Relaxed structures from a DFT study of CH2CO adsorbed on Si-terminated MnP-type RhSi(011) (axes b < a < c)

They can include metastable forms and reference structures, such as a clean host or a free molecule. Learned potentials proposed many of the starting structures, and made any amorphous part.

A slab (C2H2ORh48Si48), relaxed in rev-vdW-DF2 with the first 48 atoms held:
101
Lattice="13.2151 0 0 -5.5688 11.9845 0 0 0 22.5" pbc="T T F"
Si 12.645 1.027 6
Si 5.431 1.414 6
Si 7.949 4.023 6
Si 0.735 4.41 6
Si 3.253 7.019 6
Si 9.255 7.406 6
Si -1.443 10.016 6
Si 4.559 10.403 6
Rh 10.353 0.718 6.726
Rh 1.421 2.201 6.726
Rh 5.657 3.714 6.726
Rh 9.94 5.197 6.726
Rh 0.961 6.71 6.726
Rh 5.244 8.194 6.726
Rh -3.735 9.707 6.726
Rh 0.548 11.19 6.726
Rh 3.475 0.243 6.992
Rh 7.711 1.756 6.992
Rh -1.221 3.239 6.992
Rh 3.015 4.752 6.992
Rh 7.298 6.235 6.992
Rh -1.681 7.748 6.992
Rh 2.602 9.231 6.992
Rh 6.838 10.744 6.992
Si 3.701 2.543 7.718
Si 9.702 2.93 7.718
Si -0.995 5.539 7.718
Si 5.006 5.926 7.718
Si 7.524 8.535 7.718
Si 0.31 8.922 7.718
Si 2.828 11.531 7.718
Si -4.386 11.918 7.718
Si 0.161 2.173 8.795
Si 6.162 2.559 8.795
Si 8.68 5.169 8.795
Si 1.466 5.556 8.795
Si 3.984 8.165 8.795
Si -3.23 8.552 8.795
Si -0.712 11.161 8.795
Si 5.289 11.548 8.795
Rh 6.848 0.35 9.521
Rh 11.084 1.863 9.521
Rh 2.152 3.346 9.521
Rh 6.388 4.859 9.521
Rh -2.544 6.343 9.521
Rh 1.692 7.856 9.521
Rh 5.975 9.339 9.521
Rh -3.004 10.852 9.521
Rh 4.222 1.394 9.733
Rh 8.445 2.923 9.736
Rh -0.476 4.378 9.717
Rh 3.745 5.917 9.729
Rh 8.048 7.387 9.734
Rh -0.956 8.91 9.749
Rh 3.352 10.38 9.734
Rh 7.568 11.907 9.73
Si -0.26 6.704 10.431
Si 9.126 0.708 10.486
Si 1.931 1.076 10.486
Si 4.426 3.705 10.477
Si 10.46 4.077 10.488
Si 5.749 7.076 10.479
Si 8.249 9.697 10.473
Si 1.082 10.058 10.463
Si -2.402 9.803 11.641
Si 5.622 0.479 11.669
Si 11.705 0.788 11.67
Si 0.908 3.428 11.656
Si 7.004 3.781 11.663
Si 9.455 6.408 11.667
Si 2.281 6.796 11.689
Si 4.73 9.447 11.669
Rh 2.997 4.576 12.242
Rh 3.323 0.166 12.271
Rh 7.712 1.575 12.272
Rh -1.394 3.146 12.272
Rh 7.138 6.153 12.254
Rh -1.724 7.579 12.273
Rh 2.429 9.143 12.287
Rh 6.84 10.557 12.26
Rh 0.288 5.605 12.375
Rh -0.168 10.142 12.422
Rh 0.722 1.153 12.51
Rh 5.006 2.646 12.502
Rh 9.229 4.149 12.48
Rh 4.53 7.155 12.499
Rh 8.842 8.62 12.484
Rh 4.142 11.623 12.501
Si 2.709 2.345 13.047
Si 5.232 4.948 13.031
Si 6.536 8.325 13.031
Si -4.152 10.928 13.048
Si 1.826 11.314 13.045
Si 9.941 1.937 13.064
Si -1.978 5.289 13.232
Si 0.533 7.936 13.163
C -1.502 7.339 14.271
O -0.32 7.688 14.751
H 9.843 6.479 14.896
C -2.285 6.357 14.962
H -1.915 5.999 15.931

A slab (C2H2ORh48Si48), relaxed in rev-vdW-DF2 with the first 48 atoms held:
101
Lattice="13.2151 0 0 -5.5688 11.9845 0 0 0 22.5" pbc="T T F"
Si 12.645 1.027 6
Si 5.431 1.414 6
Si 7.949 4.023 6
Si 0.735 4.41 6
Si 3.253 7.019 6
Si 9.255 7.406 6
Si -1.443 10.016 6
Si 4.559 10.403 6
Rh 10.353 0.718 6.726
Rh 1.421 2.201 6.726
Rh 5.657 3.714 6.726
Rh 9.94 5.197 6.726
Rh 0.961 6.71 6.726
Rh 5.244 8.194 6.726
Rh -3.735 9.707 6.726
Rh 0.548 11.19 6.726
Rh 3.475 0.243 6.992
Rh 7.711 1.756 6.992
Rh -1.221 3.239 6.992
Rh 3.015 4.752 6.992
Rh 7.298 6.235 6.992
Rh -1.681 7.748 6.992
Rh 2.602 9.231 6.992
Rh 6.838 10.744 6.992
Si 3.701 2.543 7.718
Si 9.702 2.93 7.718
Si -0.995 5.539 7.718
Si 5.006 5.926 7.718
Si 7.524 8.535 7.718
Si 0.31 8.922 7.718
Si 2.828 11.531 7.718
Si -4.386 11.918 7.718
Si 0.161 2.173 8.795
Si 6.162 2.559 8.795
Si 8.68 5.169 8.795
Si 1.466 5.556 8.795
Si 3.984 8.165 8.795
Si -3.23 8.552 8.795
Si -0.712 11.161 8.795
Si 5.289 11.548 8.795
Rh 6.848 0.35 9.521
Rh 11.084 1.863 9.521
Rh 2.152 3.346 9.521
Rh 6.388 4.859 9.521
Rh -2.544 6.343 9.521
Rh 1.692 7.856 9.521
Rh 5.975 9.339 9.521
Rh -3.004 10.852 9.521
Rh 4.222 1.387 9.721
Rh 8.44 2.922 9.729
Rh -0.47 4.391 9.734
Rh 8.049 7.384 9.732
Rh -0.951 8.91 9.73
Rh 3.35 10.383 9.735
Rh 7.572 11.911 9.739
Rh 3.74 5.914 9.751
Si 4.441 3.71 10.436
Si 9.123 0.709 10.478
Si 1.938 1.079 10.48
Si 10.444 4.081 10.477
Si -0.27 6.7 10.476
Si 5.779 7.063 10.459
Si 8.253 9.695 10.488
Si 1.06 10.064 10.487
Si 2.298 6.804 11.639
Si 5.609 0.435 11.657
Si 11.7 0.785 11.664
Si 0.927 3.42 11.664
Si 6.975 3.806 11.694
Si 9.427 6.453 11.668
Si 4.749 9.461 11.671
Si -2.383 9.771 11.667
Rh 7.697 1.581 12.245
Rh 3.303 0.151 12.257
Rh -1.384 3.159 12.251
Rh 2.978 4.576 12.28
Rh 7.128 6.143 12.273
Rh -1.677 7.56 12.262
Rh 2.451 9.155 12.277
Rh 6.84 10.563 12.273
Rh 5 2.619 12.381
Rh 4.531 7.142 12.412
Rh 0.716 1.158 12.485
Rh 9.227 4.162 12.496
Rh 0.326 5.625 12.49
Rh 8.839 8.627 12.505
Rh -0.152 10.144 12.508
Rh 4.136 11.633 12.503
Si 9.928 1.953 13.032
Si -1.982 5.33 13.033
Si 0.546 7.934 13.047
Si 6.525 8.315 13.043
Si 1.839 11.334 13.044
Si -4.145 10.928 13.063
Si 2.721 2.289 13.168
Si 5.243 4.933 13.246
C 3.165 4.316 14.269
O 2.809 3.132 14.742
C 4.169 5.073 14.986
H 4.006 6.158 15.027
H 4.515 4.639 15.934

A slab (C2H2ORh48Si48), relaxed in rev-vdW-DF2 with the first 48 atoms held:
101
Lattice="13.2151 0 0 -5.5688 11.9845 0 0 0 22.5" pbc="T T F"
Si 12.645 1.027 6
Si 5.431 1.414 6
Si 7.949 4.023 6
Si 0.735 4.41 6
Si 3.253 7.019 6
Si 9.255 7.406 6
Si -1.443 10.016 6
Si 4.559 10.403 6
Rh 10.353 0.718 6.726
Rh 1.421 2.201 6.726
Rh 5.657 3.714 6.726
Rh 9.94 5.197 6.726
Rh 0.961 6.71 6.726
Rh 5.244 8.194 6.726
Rh -3.735 9.707 6.726
Rh 0.548 11.19 6.726
Rh 3.475 0.243 6.992
Rh 7.711 1.756 6.992
Rh -1.221 3.239 6.992
Rh 3.015 4.752 6.992
Rh 7.298 6.235 6.992
Rh -1.681 7.748 6.992
Rh 2.602 9.231 6.992
Rh 6.838 10.744 6.992
Si 3.701 2.543 7.718
Si 9.702 2.93 7.718
Si -0.995 5.539 7.718
Si 5.006 5.926 7.718
Si 7.524 8.535 7.718
Si 0.31 8.922 7.718
Si 2.828 11.531 7.718
Si -4.386 11.918 7.718
Si 0.161 2.173 8.795
Si 6.162 2.559 8.795
Si 8.68 5.169 8.795
Si 1.466 5.556 8.795
Si 3.984 8.165 8.795
Si -3.23 8.552 8.795
Si -0.712 11.161 8.795
Si 5.289 11.548 8.795
Rh 6.848 0.35 9.521
Rh 11.084 1.863 9.521
Rh 2.152 3.346 9.521
Rh 6.388 4.859 9.521
Rh -2.544 6.343 9.521
Rh 1.692 7.856 9.521
Rh 5.975 9.339 9.521
Rh -3.004 10.852 9.521
Rh 4.225 1.396 9.732
Rh 8.445 2.923 9.739
Rh -0.48 4.393 9.733
Rh 3.739 5.912 9.725
Rh -0.949 8.911 9.739
Rh 3.352 10.385 9.734
Rh 7.566 11.907 9.732
Rh 8.041 7.384 9.755
Si 9.129 0.709 10.488
Si 1.927 1.085 10.484
Si 4.415 3.716 10.473
Si 10.421 4.08 10.53
Si -0.265 6.698 10.486
Si 5.739 7.078 10.466
Si 8.247 9.707 10.473
Si 1.061 10.067 10.483
Si 6.978 3.776 11.616
Si 9.478 6.466 11.632
Si 5.621 0.444 11.655
Si 11.697 0.801 11.672
Si 0.923 3.462 11.667
Si 2.333 6.777 11.665
Si 4.75 9.447 11.67
Si -2.37 9.786 11.668
Rh 3.313 0.167 12.263
Rh 7.71 1.578 12.257
Rh -1.393 3.174 12.264
Rh 3.025 4.561 12.286
Rh 7.206 6.111 12.302
Rh -1.668 7.576 12.287
Rh 2.461 9.153 12.262
Rh 6.834 10.566 12.267
Rh 5.012 2.616 12.434
Rh 0.712 1.17 12.502
Rh 0.336 5.639 12.507
Rh 4.568 7.117 12.484
Rh 8.838 8.629 12.475
Rh -0.141 10.153 12.508
Rh 4.147 11.636 12.51
Rh 9.205 4.195 12.677
Si -1.945 5.338 13.03
Si 0.568 7.942 13.044
Si 6.526 8.329 13.048
Si -4.15 10.935 13.033
Si 9.922 1.971 13.074
Si 2.718 2.343 13.058
Si 1.848 11.335 13.056
Si 5.233 4.908 13.202
C 7.373 5.317 14.185
O 6.223 4.781 14.64
H 9.316 5.919 14.833
C 8.555 5.142 14.885
H 8.539 4.521 15.787

A slab (C2H2ORh48Si48), relaxed in rev-vdW-DF2 with the first 48 atoms held:
101
Lattice="13.2151 0 0 -5.5688 11.9845 0 0 0 22.5" pbc="T T F"
Si 12.645 1.027 6
Si 5.431 1.414 6
Si 7.949 4.023 6
Si 0.735 4.41 6
Si 3.253 7.019 6
Si 9.255 7.406 6
Si -1.443 10.016 6
Si 4.559 10.403 6
Rh 10.353 0.718 6.726
Rh 1.421 2.201 6.726
Rh 5.657 3.714 6.726
Rh 9.94 5.197 6.726
Rh 0.961 6.71 6.726
Rh 5.244 8.194 6.726
Rh -3.735 9.707 6.726
Rh 0.548 11.19 6.726
Rh 3.475 0.243 6.992
Rh 7.711 1.756 6.992
Rh -1.221 3.239 6.992
Rh 3.015 4.752 6.992
Rh 7.298 6.235 6.992
Rh -1.681 7.748 6.992
Rh 2.602 9.231 6.992
Rh 6.838 10.744 6.992
Si 3.701 2.543 7.718
Si 9.702 2.93 7.718
Si -0.995 5.539 7.718
Si 5.006 5.926 7.718
Si 7.524 8.535 7.718
Si 0.31 8.922 7.718
Si 2.828 11.531 7.718
Si -4.386 11.918 7.718
Si 0.161 2.173 8.795
Si 6.162 2.559 8.795
Si 8.68 5.169 8.795
Si 1.466 5.556 8.795
Si 3.984 8.165 8.795
Si -3.23 8.552 8.795
Si -0.712 11.161 8.795
Si 5.289 11.548 8.795
Rh 6.848 0.35 9.521
Rh 11.084 1.863 9.521
Rh 2.152 3.346 9.521
Rh 6.388 4.859 9.521
Rh -2.544 6.343 9.521
Rh 1.692 7.856 9.521
Rh 5.975 9.339 9.521
Rh -3.004 10.852 9.521
Rh 4.225 1.393 9.731
Rh 8.441 2.917 9.732
Rh -0.473 4.396 9.737
Rh 3.742 5.918 9.734
Rh 8.046 7.387 9.73
Rh 3.371 10.39 9.695
Rh 7.568 11.91 9.734
Rh -0.939 8.947 9.773
Si 1.105 10.085 10.4
Si 9.12 0.706 10.493
Si 1.931 1.083 10.482
Si 4.427 3.704 10.478
Si 10.447 4.077 10.486
Si -0.262 6.694 10.509
Si 5.751 7.073 10.473
Si 8.236 9.696 10.478
Si 5.645 0.429 11.691
Si 11.688 0.791 11.672
Si 0.91 3.47 11.671
Si 7.009 3.771 11.665
Si 9.43 6.437 11.668
Si 2.273 6.789 11.702
Si 4.726 9.447 11.653
Si -2.456 9.739 11.658
Rh 2.413 9.148 12.128
Rh -1.698 7.531 12.244
Rh 3.307 0.144 12.252
Rh 7.703 1.562 12.264
Rh -1.388 3.163 12.264
Rh 3.009 4.572 12.26
Rh 7.125 6.151 12.255
Rh 6.821 10.564 12.26
Rh -0.245 10.066 12.404
Rh 0.71 1.164 12.496
Rh 5.012 2.623 12.492
Rh 9.226 4.15 12.501
Rh 4.519 7.151 12.481
Rh 8.808 8.615 12.498
Rh 4.127 11.609 12.502
Rh 0.321 5.649 12.553
Si 2.713 2.331 13.019
Si 5.235 4.936 13.033
Si 6.506 8.328 13.039
Si -4.178 10.934 13.046
Si 9.918 1.933 13.062
Si -2 5.336 13.072
Si 0.528 7.952 13.218
Si 1.851 11.276 13.203
C 0.232 10.016 14.376
O 0.471 8.793 14.823
H 5.876 0.095 14.963
C 0.866 11.137 14.994
H 1.435 10.961 15.916

A slab (C2H2ORh48Si48), relaxed in rev-vdW-DF2 with the first 48 atoms held:
101
Lattice="13.2151 0 0 -5.5688 11.9845 0 0 0 22.5" pbc="T T F"
Si 12.645 1.027 6
Si 5.431 1.414 6
Si 7.949 4.023 6
Si 0.735 4.41 6
Si 3.253 7.019 6
Si 9.255 7.406 6
Si -1.443 10.016 6
Si 4.559 10.403 6
Rh 10.353 0.718 6.726
Rh 1.421 2.201 6.726
Rh 5.657 3.714 6.726
Rh 9.94 5.197 6.726
Rh 0.961 6.71 6.726
Rh 5.244 8.194 6.726
Rh -3.735 9.707 6.726
Rh 0.548 11.19 6.726
Rh 3.475 0.243 6.992
Rh 7.711 1.756 6.992
Rh -1.221 3.239 6.992
Rh 3.015 4.752 6.992
Rh 7.298 6.235 6.992
Rh -1.681 7.748 6.992
Rh 2.602 9.231 6.992
Rh 6.838 10.744 6.992
Si 3.701 2.543 7.718
Si 9.702 2.93 7.718
Si -0.995 5.539 7.718
Si 5.006 5.926 7.718
Si 7.524 8.535 7.718
Si 0.31 8.922 7.718
Si 2.828 11.531 7.718
Si -4.386 11.918 7.718
Si 0.161 2.173 8.795
Si 6.162 2.559 8.795
Si 8.68 5.169 8.795
Si 1.466 5.556 8.795
Si 3.984 8.165 8.795
Si -3.23 8.552 8.795
Si -0.712 11.161 8.795
Si 5.289 11.548 8.795
Rh 6.848 0.35 9.521
Rh 11.084 1.863 9.521
Rh 2.152 3.346 9.521
Rh 6.388 4.859 9.521
Rh -2.544 6.343 9.521
Rh 1.692 7.856 9.521
Rh 5.975 9.339 9.521
Rh -3.004 10.852 9.521
Rh 4.222 1.389 9.733
Rh 8.442 2.921 9.724
Rh -0.475 4.393 9.735
Rh 3.744 5.917 9.732
Rh 8.047 7.388 9.732
Rh 3.362 10.386 9.716
Rh 7.569 11.91 9.733
Rh -0.933 8.944 9.785
Si 9.127 0.708 10.479
Si 1.93 1.08 10.491
Si 4.428 3.704 10.475
Si 10.447 4.078 10.487
Si -0.273 6.702 10.499
Si 5.752 7.075 10.479
Si 8.24 9.695 10.481
Si 1.096 10.084 10.453
Si 5.64 0.446 11.657
Si 11.696 0.798 11.673
Si 0.913 3.463 11.667
Si 7.013 3.788 11.66
Si 9.439 6.455 11.669
Si 2.299 6.785 11.665
Si 4.724 9.447 11.659
Si -2.439 9.756 11.656
Rh 7.71 1.575 12.224
Rh 2.409 9.164 12.217
Rh 3.311 0.159 12.272
Rh -1.387 3.161 12.267
Rh 3.013 4.573 12.254
Rh 7.132 6.162 12.262
Rh -1.692 7.556 12.293
Rh 6.819 10.568 12.255
Rh 0.715 1.168 12.509
Rh 5.016 2.632 12.485
Rh 9.232 4.157 12.503
Rh 0.321 5.638 12.515
Rh 4.525 7.155 12.491
Rh 8.814 8.628 12.51
Rh -0.254 10.129 12.471
Rh 4.126 11.616 12.493
Si 2.716 2.344 13.036
Si 5.241 4.939 13.035
Si 6.511 8.335 13.046
Si -4.185 10.941 13.042
Si 9.915 1.935 13.06
Si -1.991 5.332 13.057
Si 0.555 7.951 13.077
Si 1.857 11.321 13.188
C -0.119 10.761 14.437
O 1.075 11.363 14.71
H -1.978 10.04 15.165
C -1.029 10.515 15.397
H -0.792 10.752 16.439
